Relaxed point defects in BaHfSeS2 (Pnma)

Each is one defect in a periodic cell, named by the atoms that it adds and removes. Nearby atoms may have rearranged, and its site needn't be the most stable one. Unless it was free, the lattice is the bulk crystal's, which may come from another functional.

One S vacancy (Ba12Hf12S23Se12, charge +2), loosely relaxed in r2SCAN:
59
Lattice="7.0055 0 -6.974 0 -10.5121 0 -7.0055 0 -13.948" pbc="T T T"
S -1.997 -5.121 -18.902
Se 0.221 -7.948 -17.562
Hf -0.242 -0.051 -17.592
Hf 0.018 -5.26 -17.441
Ba -3.285 -7.838 -17.289
Se 0.038 -2.593 -17.094
S 2.061 -5.356 -16.003
S -4.914 -10.299 -15.949
S -1.33 -10.288 -15.374
S -1.484 -5.41 -15.439
Se -3.57 -2.623 -14.295
Ba -6.804 -7.858 -14.015
Ba 0.04 -7.737 -13.973
Hf -3.522 -5.256 -13.982
Hf 3.479 -5.194 -13.961
Hf -3.44 -0.002 -13.943
Se 3.323 -7.909 -13.755
Ba -0.23 -2.644 -13.813
Se -3.468 -7.891 -13.619
S 1.441 -0.209 -12.575
S -5.544 -5.052 -12.511
S 1.457 -4.988 -12.485
S -5.426 -0.208 -12.291
S -2.018 -5.106 -11.952
S -1.982 -0.259 -11.978
Se 0.063 -7.881 -10.722
Ba -3.635 -2.727 -10.682
Ba 3.264 -2.699 -10.576
Hf -0.02 -0.003 -10.513
Hf 0.009 -5.238 -10.445
Ba -3.271 -7.762 -10.312
Ba 3.727 -7.844 -10.341
Se -0.065 -2.629 -10.099
S 2.02 -10.321 -9.055
S 2.058 -5.468 -9.015
S -1.668 -10.248 -8.546
S 5.572 -10.268 -8.4
S -1.476 -5.481 -8.424
S 5.553 -5.522 -8.441
Se -3.574 -2.53 -7.375
Se 3.53 -2.644 -7.29
Ba 0.194 -7.893 -7.144
Hf 3.427 -0.022 -7.08
Hf 3.509 -5.291 -6.994
Ba 6.852 -2.62 -6.864
Ba -0.205 -2.676 -6.815
Hf -3.346 -10.488 -6.713
Se 3.504 -7.916 -6.644
S 1.472 -5.036 -5.53
S 1.441 -0.254 -5.529
S -2.059 -5.063 -4.976
S 4.849 -0.194 -4.935
S -2.05 -0.198 -4.81
Se 0.06 -7.895 -3.854
Ba 3.264 -2.74 -3.662
Hf -0.005 -5.274 -3.497
Hf 0.107 -10.496 -3.412
Se -0.067 -2.639 -3.174
S 2.036 -5.494 -2.046

One Se vacancy (Ba12Hf12S24Se11, charge +2), loosely relaxed in r2SCAN:
59
Lattice="7.0055 0 -6.974 0 -10.5121 0 -7.0055 0 -13.948" pbc="T T T"
S -2 -0.149 -18.927
Se 0.155 -7.891 -17.81
Ba -3.254 -7.882 -17.461
Hf 0.006 -10.487 -17.398
Hf -0.011 -5.288 -17.382
Se -0.125 -2.641 -17.115
S 2.02 -10.319 -15.934
S -4.969 -10.016 -15.858
S -4.964 -5.739 -15.871
S 2.024 -5.444 -15.936
S -1.518 -10.083 -15.401
S -1.525 -5.745 -15.38
Se -3.336 -2.645 -14.476
Ba 0.37 -7.895 -14.033
Hf -3.529 -5.104 -13.983
Hf -3.521 -0.181 -13.996
Ba 0.024 -2.607 -13.866
Se 3.635 -7.881 -13.596
S -5.508 -5.052 -12.499
S 1.462 -5.053 -12.494
S -5.491 -0.252 -12.498
S 1.487 -0.192 -12.467
S -2.123 -10.412 -11.982
S -2.135 -5.326 -11.96
Se 0.096 -7.873 -10.732
Ba -3.707 -2.624 -10.615
Ba 3.239 -2.606 -10.569
Hf -0.027 -10.486 -10.479
Hf -0.018 -5.271 -10.472
Ba 3.622 -7.89 -10.308
Se -0.231 -2.625 -10.33
Ba -3.278 -7.874 -10.143
S 1.989 -10.386 -8.996
S 2.019 -5.37 -9.024
S 5.504 -10.36 -8.457
S -1.47 -10.293 -8.451
S -1.451 -5.455 -8.418
S 5.538 -5.401 -8.407
Se -3.532 -2.623 -7.335
Se 3.44 -2.626 -7.269
Ba 0.175 -7.891 -7.082
Hf 3.484 -5.251 -6.982
Hf 3.493 -0.006 -6.986
Hf -3.466 -5.231 -6.928
Ba -0.173 -2.613 -6.872
Hf -3.457 -0.015 -6.937
Se 3.518 -7.882 -6.78
Ba 6.718 -2.643 -6.789
S 1.476 -5.063 -5.48
S 1.507 -0.186 -5.449
S 4.977 -5.098 -4.953
S -1.989 -0.324 -4.951
S -2.021 -4.927 -4.914
Se -0.091 -7.877 -3.814
Ba 3.336 -2.614 -3.834
Hf 0.005 -10.501 -3.464
Hf -0.003 -5.252 -3.458
Se 0.171 -2.631 -3.053
Ba 0.044 -7.897 -0.177

One Ba vacancy (Ba11Hf12S24Se12, charge -2), relaxed in r2SCAN:
59
Lattice="7.0055 0 -6.974 0 -10.5121 0 -7.0055 0 -13.948" pbc="T T T"
Se 0.121 -7.88 -17.826
Hf 0.027 -10.486 -17.388
Hf 0.02 -5.277 -17.387
Ba -3.137 -7.891 -17.174
Se -0.1 -2.635 -17.09
S 2.119 -5.382 -16.059
S 2.098 -10.388 -16.039
S -1.458 -10.248 -15.408
S -1.437 -5.531 -15.385
Se -3.569 -2.632 -14.329
Ba -6.76 -7.896 -14.11
Hf -3.469 -10.493 -13.954
Hf 3.466 -10.492 -13.952
Hf -3.475 -5.286 -13.957
Hf 3.469 -5.278 -13.963
Ba -0.259 -2.617 -13.804
Se -3.541 -7.89 -13.551
Se 3.449 -7.885 -13.647
S -5.567 -5.002 -12.524
S 1.496 -4.903 -12.461
S -5.556 -0.266 -12.498
S 1.506 -0.354 -12.431
S -2.06 -4.99 -11.912
S -2.052 -0.269 -11.916
Se 0.022 -7.881 -10.901
Ba 3.211 -2.628 -10.666
Ba -3.772 -2.625 -10.624
Hf -0.005 -10.476 -10.493
Hf -0.005 -5.284 -10.501
Ba 3.705 -7.894 -10.381
Ba -3.31 -7.893 -10.269
Se -0.067 -2.636 -10.062
S 2.037 -10.244 -8.986
S 2.061 -5.523 -9.008
S 5.526 -10.225 -8.457
S -1.462 -10.263 -8.429
S -1.44 -5.504 -8.407
S 5.55 -5.54 -8.427
Se 3.495 -2.628 -7.379
Se -3.49 -2.626 -7.346
Ba 0.218 -7.889 -7.196
Hf 3.509 -10.505 -6.966
Hf 3.507 -5.264 -6.97
Ba -0.266 -2.621 -6.836
Ba 6.771 -2.629 -6.771
Se 3.498 -7.887 -6.534
S 1.445 -4.963 -5.543
S 1.462 -0.3 -5.514
S -2.037 -0.249 -4.95
S 4.971 -0.223 -4.953
S -2.049 -5.011 -4.936
S 4.955 -5.028 -4.939
Se 0.026 -7.885 -3.918
Ba 3.303 -2.619 -3.643
Hf 0.004 -10.509 -3.497
Hf 0 -5.265 -3.502
Se -0.031 -2.64 -3.087
S 2.058 -5.525 -2.061
S 2.037 -10.243 -2.042

One Ba vacancy (Ba11Hf12S24Se12, charge -1, atomic moments summing to 0.6 μB), relaxed in r2SCAN:
59
Lattice="7.0055 0 -6.974 0 -10.5121 0 -7.0055 0 -13.948" pbc="T T T"
Se 0.122 -7.882 -17.802
Hf 0.019 -10.491 -17.392
Hf 0.016 -5.28 -17.392
Ba -3.154 -7.891 -17.185
Se -0.103 -2.635 -17.117
S 2.113 -5.361 -16.052
S 2.094 -10.41 -16.033
S -1.457 -10.266 -15.408
S -1.442 -5.514 -15.391
Se -3.568 -2.631 -14.297
Ba -6.781 -7.9 -14.115
Hf -3.47 -10.488 -13.952
Hf 3.464 -10.497 -13.955
Hf -3.478 -5.283 -13.961
Hf 3.464 -5.275 -13.96
Ba -0.262 -2.619 -13.825
Se 3.443 -7.882 -13.686
Se -3.524 -7.886 -13.577
S -5.564 -5.016 -12.522
S 1.487 -4.933 -12.466
S -5.552 -0.257 -12.497
S 1.498 -0.323 -12.445
S -2.057 -5.002 -11.909
S -2.048 -0.263 -11.913
Se 0.004 -7.879 -10.878
Ba -3.782 -2.63 -10.639
Ba 3.268 -2.627 -10.64
Hf -0.009 -10.478 -10.491
Hf -0.014 -5.271 -10.489
Ba 3.722 -7.892 -10.37
Ba -3.359 -7.891 -10.29
Se -0.052 -2.63 -10.08
S 2.03 -10.238 -8.992
S 2.052 -5.525 -9.014
S 5.522 -10.247 -8.463
S -1.457 -10.263 -8.429
S -1.443 -5.504 -8.411
S 5.547 -5.527 -8.433
Se 3.473 -2.627 -7.356
Se -3.492 -2.629 -7.318
Ba 0.248 -7.89 -7.146
Hf 3.51 -10.503 -6.968
Hf 3.511 -5.266 -6.972
Ba -0.226 -2.62 -6.79
Ba 6.766 -2.629 -6.797
Se 3.514 -7.886 -6.554
S 1.448 -4.991 -5.543
S 1.471 -0.278 -5.51
S -2.031 -0.229 -4.966
S 4.974 -0.215 -4.956
S -2.05 -5.035 -4.947
S 4.956 -5.036 -4.941
Se 0.032 -7.881 -3.883
Ba 3.3 -2.62 -3.637
Hf 0.01 -10.508 -3.493
Hf 0.007 -5.263 -3.498
Se -0.041 -2.636 -3.113
S 2.057 -5.514 -2.058
S 2.038 -10.256 -2.037

One Hf vacancy (Ba12Hf11S24Se12, charge -4), loosely relaxed in r2SCAN:
59
Lattice="7.0055 0 -6.974 0 -10.5121 0 -7.0055 0 -13.948" pbc="T T T"
Ba -0.196 -2.439 -20.601
Se 0.138 -7.827 -17.679
Hf 0 -5.257 -17.436
Ba -3.022 -8.06 -17.257
Se -0.134 -2.687 -17.199
S -4.879 -5.608 -16.052
S 2.126 -5.437 -16
S 2.069 -10.303 -15.871
S -1.547 -10.335 -15.376
S -1.401 -5.488 -15.316
Se -3.596 -2.658 -14.356
Ba 0.2 -8.065 -14.272
Hf 3.488 -5.264 -13.952
Ba -0.274 -2.481 -14.023
Hf -3.503 -0.001 -13.951
Ba -6.726 -8.028 -13.88
Hf -3.503 -5.256 -13.949
Se -3.403 -7.854 -13.543
Se 3.52 -7.871 -13.486
S -5.603 -5.017 -12.583
S 1.422 -4.906 -12.523
S -5.453 -0.171 -12.518
S 1.474 -0.307 -12.447
S -2.03 -0.293 -11.868
S -2.126 -4.902 -11.847
Se -0.048 -7.857 -10.924
Ba 3.192 -2.616 -10.683
Ba -3.979 -2.452 -10.639
Hf -0.008 -10.509 -10.451
Hf -0.054 -5.235 -10.495
Ba -3.414 -7.995 -10.31
Ba 3.814 -7.898 -10.241
Se -0.028 -2.629 -9.988
S 2.03 -10.207 -9.03
S 2.048 -5.541 -9.047
S 5.534 -10.206 -8.475
S -1.415 -10.218 -8.385
S 5.583 -5.607 -8.401
S -1.425 -5.531 -8.384
Se -3.467 -2.633 -7.355
Se 3.493 -2.642 -7.436
Ba 0.275 -7.883 -7.19
Hf -3.533 -10.511 -7.034
Hf 3.519 -5.249 -6.973
Hf 3.535 -0.002 -6.914
Ba -0.276 -2.63 -6.758
Se 3.467 -7.882 -6.594
S 1.427 -4.981 -5.565
S 1.416 -0.294 -5.564
S 4.937 -0.212 -5.049
S 4.881 -5.074 -4.925
S -2.047 -4.97 -4.904
S -2.03 -0.306 -4.918
Se 0.03 -7.888 -3.964
Ba 3.413 -2.521 -3.643
Hf 0.053 -5.281 -3.456
Hf 0.009 -0.007 -3.497
Se 0.049 -2.66 -3.021
S 2.032 -10.22 -2.084

One Hf vacancy (Ba12Hf11S24Se12, charge -3, atomic moments summing to 0.7 μB), relaxed in r2SCAN:
59
Lattice="7.0055 0 -6.974 0 -10.5121 0 -7.0055 0 -13.948" pbc="T T T"
Ba -0.225 -2.443 -20.613
Se 0.158 -7.845 -17.726
Hf 0.004 -5.252 -17.436
Ba -3.059 -8.06 -17.29
Se -0.155 -2.66 -17.147
S -4.89 -5.621 -16.03
S 2.108 -5.439 -16.004
S 2.066 -10.29 -15.886
S -1.539 -10.381 -15.392
S -1.407 -5.501 -15.344
Ba 0.229 -8.065 -14.255
Se -3.633 -2.649 -14.339
Hf 3.47 -10.509 -14.009
Ba -6.715 -7.981 -13.981
Hf -3.501 -5.256 -13.951
Hf -3.502 0 -13.95
Hf 3.491 -5.262 -13.942
Ba -0.288 -2.531 -13.922
Se -3.369 -7.861 -13.559
Se 3.52 -7.869 -13.506
S -5.594 -5.013 -12.56
S 1.425 -4.921 -12.517
S 1.469 -0.304 -12.452
S -5.462 -0.126 -12.503
S -2.113 -4.892 -11.87
S -2.032 -0.297 -11.887
Se -0.034 -7.858 -10.919
Ba 3.207 -2.61 -10.672
Ba -3.948 -2.457 -10.607
Hf -0.047 -5.237 -10.489
Hf 0.002 -10.503 -10.45
Ba -3.369 -7.977 -10.291
Ba 3.803 -7.904 -10.253
Se -0.035 -2.628 -10.016
S 2.03 -10.219 -9.024
S 2.046 -5.535 -9.041
S 5.538 -10.213 -8.469
S -1.424 -10.219 -8.399
S 5.58 -5.592 -8.407
S -1.438 -5.536 -8.395
Se 3.491 -2.643 -7.425
Se -3.484 -2.633 -7.346
Ba 0.269 -7.888 -7.179
Hf 3.516 -5.25 -6.981
Hf 3.538 -0.004 -6.911
Ba -0.271 -2.627 -6.769
Se 3.481 -7.88 -6.6
S 1.44 -4.981 -5.553
S 1.425 -0.292 -5.55
S 4.943 -0.22 -5.034
S 4.902 -5.08 -4.918
S -2.044 -4.976 -4.909
S -2.028 -0.296 -4.923
Se 0.037 -7.884 -3.942
Ba 3.37 -2.539 -3.665
Hf 0.046 -5.277 -3.461
Hf -0.002 -0.009 -3.5
Se 0.035 -2.654 -3.026
S 2.033 -10.218 -2.064

One interstitial S atom (Ba12Hf12S25Se12, charge -2), relaxed in r2SCAN:
61
Lattice="7.0055 0 -6.974 0 -10.5121 0 -7.0055 0 -13.948" pbc="T T T"
Se 0.156 -7.83 -17.676
Hf -0.03 -10.467 -17.442
Hf -0.119 -5.233 -17.436
Ba -3.355 -7.919 -17.221
Se -0.258 -2.59 -17.229
S -5.001 -10.419 -15.894
S 1.975 -10.314 -15.932
S 1.967 -5.319 -15.906
S -1.505 -10.166 -15.471
S -1.462 -5.575 -15.353
Se -3.536 -2.625 -14.465
Ba 0.318 -7.846 -14.045
Ba -0.055 -2.816 -14.008
Se -3.991 -7.787 -13.898
Hf -3.56 -5.213 -13.942
Hf 3.523 -5.218 -13.875
Ba -6.957 -2.448 -13.945
Hf -3.233 -10.451 -13.683
Se 3.56 -7.864 -13.639
S 1.474 -5.06 -12.498
S -5.589 -4.912 -12.471
S 1.494 -0.274 -12.525
S -5.358 -0.24 -12.345
S -1.756 -9.035 -12.209
S -1.864 -1.362 -12.111
S -2.06 -5.138 -11.902
Hf -0.258 -10.465 -10.769
Ba 3.343 -2.5 -10.59
Se 0.494 -7.809 -10.514
Ba -3.909 -2.775 -10.513
Hf -0.012 -5.225 -10.439
Ba 3.774 -7.853 -10.276
Ba -3.485 -7.697 -10.231
Se 0.123 -2.655 -10.049
S 2.199 -5.279 -9.085
S 1.942 -10.4 -9.009
S -1.605 -10.268 -8.664
S 5.443 -10.234 -8.609
S -1.441 -5.505 -8.39
S 5.646 -5.549 -8.398
Se -3.463 -2.612 -7.288
Ba 0.118 -8.036 -7.179
Se 3.764 -2.605 -7.238
Hf 3.428 -10.508 -7.137
Hf 3.513 -5.244 -7.067
Hf -3.489 -10.495 -6.991
Ba 6.89 -8.046 -6.943
Ba -0.22 -2.571 -6.869
Se 3.378 -7.877 -6.671
S 1.435 -4.943 -5.626
S 1.547 -0.311 -5.502
S -1.917 -0.13 -5.091
S 5.085 0 -5.094
S 4.878 -5.198 -4.888
S -2.067 -5.043 -4.889
Se 0.152 -7.865 -3.87
Ba 3.295 -2.563 -3.759
Hf 0.141 -10.484 -3.457
Hf 0.096 -5.234 -3.508
Se -0.157 -2.611 -3.243
S 2.142 -5.269 -2.201

One interstitial S atom (Ba12Hf12S25Se12, charge -1, atomic moments summing to 0.7 μB), relaxed in r2SCAN:
61
Lattice="7.0055 0 -6.974 0 -10.5121 0 -7.0055 0 -13.948" pbc="T T T"
Se 0.165 -7.835 -17.688
Hf -0.025 -10.468 -17.451
Hf -0.111 -5.236 -17.444
Ba -3.346 -7.9 -17.243
Se -0.254 -2.592 -17.243
S 1.994 -10.324 -15.951
S -4.983 -10.401 -15.922
S 1.963 -5.308 -15.909
S -1.486 -10.177 -15.462
S -1.461 -5.567 -15.36
Se -3.52 -2.626 -14.467
Ba 0.275 -7.856 -14.027
Ba -0.038 -2.793 -14.03
Se -3.899 -7.801 -13.851
Hf -3.549 -5.219 -13.947
Hf 3.516 -5.216 -13.881
Ba -7.004 -2.491 -13.946
Hf -3.338 -10.493 -13.811
Se 3.527 -7.861 -13.649
S 1.464 -5.044 -12.496
S -5.582 -4.929 -12.483
S 1.488 -0.274 -12.528
S -5.376 -0.267 -12.371
S -1.795 -9.294 -12.15
S -1.853 -1.224 -12.122
S -2.062 -5.099 -11.902
Hf -0.133 -10.502 -10.648
Se 0.414 -7.81 -10.575
Ba 3.357 -2.524 -10.591
Ba -3.919 -2.757 -10.517
Hf -0.009 -5.22 -10.441
Ba 3.768 -7.849 -10.286
Ba -3.459 -7.672 -10.214
Se 0.119 -2.644 -10.038
S 2.166 -5.312 -9.072
S 1.982 -10.36 -9.025
S -1.573 -10.269 -8.627
S 5.473 -10.229 -8.579
S -1.45 -5.501 -8.4
S 5.626 -5.52 -8.404
Se -3.461 -2.608 -7.286
Ba 0.143 -7.991 -7.162
Se 3.714 -2.6 -7.248
Hf 3.457 -10.496 -7.106
Hf 3.507 -5.242 -7.056
Hf -3.49 -10.491 -6.989
Ba 6.941 -7.99 -6.975
Ba -0.219 -2.58 -6.841
Se 3.401 -7.871 -6.671
S 1.434 -4.956 -5.613
S 1.534 -0.287 -5.516
S -1.939 -0.122 -5.065
S 5.067 -0.009 -5.075
S 4.884 -5.186 -4.897
S -2.066 -5.05 -4.897
Se 0.147 -7.861 -3.854
Ba 3.286 -2.57 -3.772
Hf 0.113 -10.478 -3.477
Hf 0.081 -5.232 -3.505
Se -0.142 -2.605 -3.248
S 2.12 -5.287 -2.17

One interstitial Se atom (Ba12Hf12S24Se13, charge -2), relaxed in r2SCAN:
61
Lattice="7.0055 0 -6.974 0 -10.5121 0 -7.0055 0 -13.948" pbc="T T T"
Se 0.189 -7.825 -17.602
Hf -0.038 -10.469 -17.425
Hf -0.128 -5.224 -17.413
Ba -3.36 -7.915 -17.223
Se -0.275 -2.587 -17.243
S 2.018 -10.34 -15.955
S -4.952 -10.468 -15.941
S 1.954 -5.26 -15.876
S -1.476 -10.186 -15.444
S -1.464 -5.574 -15.329
Se -3.528 -2.642 -14.448
Ba 0.383 -7.843 -14.102
Se -4.039 -7.793 -13.975
Ba -0.072 -2.801 -13.993
Ba -6.934 -2.482 -13.975
Hf -3.564 -5.237 -13.919
Hf 3.525 -5.195 -13.844
Hf -3.293 -10.48 -13.721
Se 3.58 -7.853 -13.632
S 1.461 -5.07 -12.493
S -5.592 -4.929 -12.453
S 1.491 -0.252 -12.534
S -5.412 -0.237 -12.378
Se -1.777 -8.941 -12.208
S -1.87 -1.323 -12.103
S -2.077 -5.141 -11.874
Hf -0.222 -10.475 -10.729
Ba 3.353 -2.501 -10.577
Se 0.525 -7.806 -10.454
Ba -3.905 -2.752 -10.509
Hf -0.017 -5.234 -10.43
Ba 3.794 -7.848 -10.253
Ba -3.503 -7.642 -10.114
Se 0.125 -2.657 -10.068
S 2.206 -5.245 -9.082
S 1.987 -10.422 -9.019
S -1.561 -10.291 -8.613
S 5.498 -10.218 -8.55
S -1.44 -5.485 -8.37
S 5.648 -5.52 -8.389
Se -3.45 -2.602 -7.251
Se 3.793 -2.589 -7.196
Hf 3.444 -10.494 -7.123
Ba 0.106 -8.024 -7.139
Hf 3.513 -5.225 -7.068
Hf -3.479 -10.491 -6.975
Ba -0.204 -2.554 -6.884
Ba 6.837 -7.978 -6.849
Se 3.35 -7.859 -6.697
S 1.436 -4.933 -5.621
S 1.53 -0.287 -5.517
S 5.049 -10.45 -5.044
S -1.934 -0.096 -5.047
S 4.884 -5.234 -4.88
S -2.071 -5.062 -4.867
Se 0.175 -7.852 -3.825
Ba 3.292 -2.555 -3.755
Hf 0.144 -10.472 -3.451
Hf 0.11 -5.218 -3.5
Se -0.181 -2.599 -3.268
S 2.143 -5.232 -2.194

One interstitial Se atom (Ba12Hf12S24Se13, charge -1, atomic moments summing to 0.7 μB), relaxed in r2SCAN:
61
Lattice="7.0055 0 -6.974 0 -10.5121 0 -7.0055 0 -13.948" pbc="T T T"
Se 0.189 -7.828 -17.606
Hf -0.032 -10.469 -17.431
Hf -0.124 -5.227 -17.417
Se -0.273 -2.587 -17.259
Ba -3.36 -7.894 -17.242
S -4.933 -10.467 -15.98
S 2.036 -10.345 -15.973
S 1.941 -5.242 -15.871
S -1.455 -10.195 -15.426
S -1.467 -5.565 -15.338
Se -3.504 -2.65 -14.438
Ba 0.334 -7.836 -14.059
Ba -0.048 -2.772 -14.022
Ba -6.968 -2.522 -13.982
Se -3.976 -7.814 -13.944
Hf -3.558 -5.255 -13.925
Hf 3.52 -5.192 -13.848
Hf -3.388 -0.012 -13.844
Se 3.55 -7.848 -13.643
S 1.456 -5.043 -12.489
S -5.582 -4.946 -12.46
S 1.483 -0.251 -12.539
S -5.422 -0.258 -12.401
Se -1.819 -9.17 -12.141
S -1.86 -1.191 -12.107
S -2.073 -5.155 -11.88
Ba 3.365 -2.527 -10.576
Hf -0.098 0.001 -10.612
Se 0.48 -7.809 -10.51
Ba -3.913 -2.75 -10.519
Hf -0.009 -5.239 -10.43
Ba 3.795 -7.839 -10.259
Ba -3.509 -7.608 -10.102
Se 0.113 -2.651 -10.062
S 2.179 -5.264 -9.07
S 2.033 -10.396 -9.039
S -1.524 -10.286 -8.575
S 5.53 -10.217 -8.521
S -1.448 -5.48 -8.383
S 5.628 -5.487 -8.398
Se -3.442 -2.596 -7.255
Se 3.753 -2.585 -7.201
Hf 3.474 -10.486 -7.093
Ba 0.123 -7.977 -7.12
Hf 3.504 -5.223 -7.056
Hf -3.481 -10.486 -6.977
Ba 6.864 -7.925 -6.869
Ba -0.203 -2.564 -6.858
Se 3.37 -7.854 -6.703
S 1.436 -4.943 -5.61
S 1.515 -0.259 -5.538
S 5.035 -10.453 -5.025
S -1.959 -0.085 -5.022
S 4.89 -5.226 -4.889
S -2.067 -5.067 -4.878
Se 0.176 -7.849 -3.807
Ba 3.286 -2.563 -3.764
Hf 0.112 -10.469 -3.477
Hf 0.097 -5.218 -3.497
Se -0.171 -2.593 -3.282
S 2.124 -5.237 -2.17

One interstitial Ba atom (Ba13Hf12S24Se12, charge +2), loosely relaxed in r2SCAN:
61
Lattice="7.0055 0 -6.974 0 -10.5121 0 -7.0055 0 -13.948" pbc="T T T"
Se 0.089 -7.881 -17.596
Hf -0.056 -10.508 -17.469
Ba -3.35 -7.895 -17.451
Hf -0.061 -5.258 -17.471
Se -0.412 -2.631 -17.265
S 2.149 -5.049 -16.155
S 2.136 -0.215 -16.142
S -1.435 -10.327 -15.389
S -1.425 -5.437 -15.375
Se -3.622 -2.628 -14.495
Hf -3.498 -10.488 -14.033
Ba 0.03 -7.885 -14.006
Hf -3.502 -5.274 -14.039
Hf 3.469 -10.507 -13.938
Hf 3.468 -5.262 -13.936
Ba -0.178 -2.623 -13.832
Se -3.439 -7.887 -13.639
Se 3.29 -2.632 -13.6
S -5.737 -5.175 -12.699
S -5.727 -0.072 -12.679
S 1.358 -10.392 -12.603
S 1.341 -5.364 -12.617
S -2.135 -4.791 -11.889
S -2.143 -0.478 -11.883
Ba -4.602 -2.634 -11.586
Se -0.339 -7.887 -10.631
Ba 3.564 -7.9 -10.582
Hf 0.03 -10.489 -10.527
Hf 0.033 -5.284 -10.525
Ba -3.59 -7.89 -10.384
Ba 3.703 -2.638 -10.37
Se 0.495 -2.631 -10.341
Ba -2.421 -2.638 -9.433
S 2.02 -10.235 -9.066
S 2.046 -5.544 -9.087
S 5.504 -10.482 -8.459
S 5.535 -5.276 -8.441
S -1.358 -5.21 -8.332
S -1.381 -0.046 -8.346
Se -3.463 -7.885 -7.054
Ba 0.145 -7.888 -7.14
Se 3.283 -2.628 -7.146
Hf 3.456 -10.465 -7.01
Hf 3.47 -5.304 -7.025
Ba 6.576 -2.612 -7.034
Se 3.608 -7.884 -6.831
Ba -0.032 -2.61 -6.672
S 1.394 -5.21 -5.596
S 1.412 -0.036 -5.561
S 4.889 -0.086 -4.951
S -2.104 -5.196 -4.924
S 4.879 -5.172 -4.944
S -2.093 -0.076 -4.932
Se -0.099 -7.883 -3.708
Ba 3.32 -2.629 -3.749
Hf -0.012 -10.472 -3.503
Hf -0.001 -5.3 -3.521
Se 0.065 -2.631 -3.335
S 2.045 -10.255 -2.084
S 2.062 -5.525 -2.105
Ba 0.096 -7.886 -0.202

One interstitial Hf atom (Ba12Hf13S24Se12, charge +4), loosely relaxed in r2SCAN:
61
Lattice="7.0055 0 -6.974 0 -10.5121 0 -7.0055 0 -13.948" pbc="T T T"
S -2.118 -0.138 -18.745
Se 0.064 -7.845 -17.756
Hf 0.022 -10.469 -17.471
Hf -0.068 -5.171 -17.539
Ba -3.302 -7.795 -17.408
Se -0.111 -2.575 -17.175
S 2.047 -10.294 -16.009
S 2.037 -5.317 -15.983
S -4.979 -5.571 -15.911
S -1.507 -5.413 -15.493
S -1.401 -10.282 -15.213
Ba 0.586 -7.414 -14.499
Se -3.534 -2.664 -14.339
Hf -3.823 -0.171 -14.127
Hf 3.49 -10.437 -13.971
Hf -3.487 -5.273 -13.957
Ba -0.143 -2.806 -13.87
Se -3.229 -7.984 -13.52
Hf -1.074 -9.478 -12.924
S -5.658 -0.192 -12.569
S 1.142 -0.051 -12.65
S -5.507 -5.062 -12.502
S 1.523 -5.124 -12.477
S -2.007 -4.978 -11.968
S -2.278 -0.454 -11.698
Se -0.152 -7.945 -11.013
Hf -0.006 -5.238 -10.484
Ba -3.812 -2.808 -10.476
Ba 3.491 -2.768 -10.47
Ba 3.754 -7.801 -10.378
Ba -3.374 -7.725 -10.246
Se 0.131 -2.639 -10.192
Hf 0.137 -0.11 -10.159
S 2.145 -10.219 -9.031
S 1.97 -5.578 -9.016
S -1.47 -5.434 -8.493
S 5.496 -5.385 -8.481
S 5.576 -10.388 -8.375
S -1.423 -10.316 -8.35
Se -3.58 -2.557 -7.168
Se 3.367 -2.612 -7.22
Ba 0.22 -7.821 -7.006
Hf 3.465 -5.262 -7.022
Hf 3.546 -10.491 -6.876
Hf -3.423 -5.145 -6.936
Ba 6.726 -2.696 -6.901
Ba -0.164 -2.68 -6.799
Se 3.591 -7.876 -6.728
Se -3.351 -7.843 -6.722
S 1.377 -0.145 -5.573
S 1.484 -5.106 -5.502
S -1.963 -5.062 -4.986
S 4.961 -5.05 -5.015
S -2.223 -0.172 -4.878
Se 0.01 -7.894 -3.737
Ba 3.273 -2.684 -3.703
Hf -0.128 -0.016 -3.556
Hf 0.042 -5.281 -3.474
Se 0.008 -2.633 -3.221
S 2.042 -10.251 -2.168
Ba 0.12 -7.838 -0.178

One interstitial Hf atom (Ba12Hf13S24Se12, charge +3, atomic moments summing to 0.7 μB), relaxed in r2SCAN:
61
Lattice="7.0055 0 -6.974 0 -10.5121 0 -7.0055 0 -13.948" pbc="T T T"
S -2.115 -0.16 -18.773
Se 0.053 -7.843 -17.768
Hf 0.033 -10.475 -17.488
Hf -0.074 -5.177 -17.539
Ba -3.299 -7.847 -17.366
Se -0.108 -2.584 -17.157
S 2.056 -10.287 -16.006
S 2.045 -5.33 -15.995
S -4.967 -5.566 -15.935
S -1.492 -5.422 -15.476
S -1.402 -10.282 -15.28
Ba 0.609 -7.436 -14.51
Se -3.556 -2.668 -14.338
Hf -3.486 -5.235 -13.959
Hf -3.725 -0.136 -14.048
Hf 3.47 -10.449 -13.946
Ba -0.165 -2.796 -13.848
Se -3.275 -7.947 -13.537
Hf -1.139 -9.454 -12.998
S 1.124 -0.034 -12.667
S -5.658 -0.191 -12.552
S -5.526 -5.062 -12.511
S 1.512 -5.124 -12.491
S -2.018 -4.969 -11.952
S -2.24 -0.478 -11.681
Se -0.188 -7.945 -11.018
Hf -0.009 -5.259 -10.495
Ba -3.818 -2.797 -10.468
Ba 3.484 -2.742 -10.484
Ba 3.77 -7.838 -10.367
Ba -3.39 -7.736 -10.256
Se 0.157 -2.65 -10.181
Hf 0.089 -0.114 -10.192
S 2.108 -10.214 -9.029
S 1.984 -5.605 -9.024
S -1.46 -5.415 -8.481
S 5.516 -5.405 -8.462
S 5.559 -10.359 -8.393
S -1.434 -10.33 -8.344
Se -3.592 -2.568 -7.161
Se 3.383 -2.617 -7.237
Ba 0.222 -7.835 -7.035
Hf 3.469 -5.266 -7.023
Hf 3.542 -10.489 -6.895
Hf -3.423 -5.164 -6.935
Ba 6.751 -2.665 -6.887
Ba -0.178 -2.657 -6.802
Se 3.586 -7.878 -6.695
Se -3.332 -7.845 -6.718
S 1.388 -0.159 -5.568
S 1.467 -5.086 -5.521
S -1.983 -5.061 -4.967
S 4.941 -5.04 -4.997
S -2.197 -0.179 -4.877
Se 0.017 -7.883 -3.769
Ba 3.271 -2.661 -3.687
Hf 0.047 -5.273 -3.472
Hf -0.07 0 -3.528
Se -0.002 -2.633 -3.208
S 2.039 -10.249 -2.124
Ba 0.172 -7.859 -0.183
